Relaxed crystal structures

Ni3Au4 (I4/mmm), relaxed in r2SCAN:
{"group": "I4/mmm", "cell": {"a": 2.875, "c": 24.622}, "sites": [["Ni", "2a", 0, 0, 0], ["Ni", "4e", 0, 0, 0.2755], ["Au", "4e", 0, 0, 0.1549], ["Au", "4e", 0, 0, 0.4318]]}

Ni3Cu4 (I4/mmm), relaxed in r2SCAN:
{"group": "I4/mmm", "cell": {"a": 2.492, "c": 24.777}, "sites": [["Ni", "2a", 0, 0, 0], ["Ni", "4e", 0, 0, 0.2835], ["Cu", "4e", 0, 0, 0.1442], ["Cu", "4e", 0, 0, 0.4293]]}

Ni3Se4 (C2/m), relaxed in r2SCAN:
{"group": "C2/m", "cell": {"a": 12.334, "b": 3.637, "c": 6.22, "beta": 121.59}, "sites": [["Ni", "2a", 0, 0, 0], ["Ni", "4i", 0.2598, 0, 0.2464], ["Se", "4i", 0.1218, 0, 0.7851], ["Se", "4i", 0.3663, 0, 0.7075]]}

Ni3Te4 (C2/m), relaxed in r2SCAN:
{"group": "C2/m", "cell": {"a": 12.648, "b": 3.957, "c": 6.717, "beta": 121.93}, "sites": [["Ni", "2a", 0, 0, 0], ["Ni", "4i", 0.2531, 0, 0.2405], ["Te", "4i", 0.1239, 0, 0.7839], ["Te", "4i", 0.3693, 0, 0.706]]}

Mo4Ni3 (P6/mmm), relaxed in r2SCAN:
{"group": "P6/mmm", "cell": {"a": 4.739, "c": 4.791}, "sites": [["Mo", "2c", "1/3", "2/3", 0], ["Mo", "2e", 0, 0, 0.2391], ["Ni", "3g", 0.5, 0, 0.5]]}

Nb4Ni3 (P6/mmm), relaxed in r2SCAN:
{"group": "P6/mmm", "cell": {"a": 4.886, "c": 4.945}, "sites": [["Nb", "2c", "1/3", "2/3", 0], ["Nb", "2e", 0, 0, 0.2461], ["Ni", "3g", 0.5, 0, 0.5]]}

Ti4Ni3 (R-3), relaxed in r2SCAN:
{"group": "R-3", "cell": {"a": 11.403, "c": 5.152}, "sites": [["Ti", "3a", 0, 0, 0], ["Ti", "3b", 0, 0, 0.5], ["Ti", "18f", 0.0457, 0.2345, 0.2129], ["Ni", "18f", 0.0483, 0.2531, 0.7224]]}
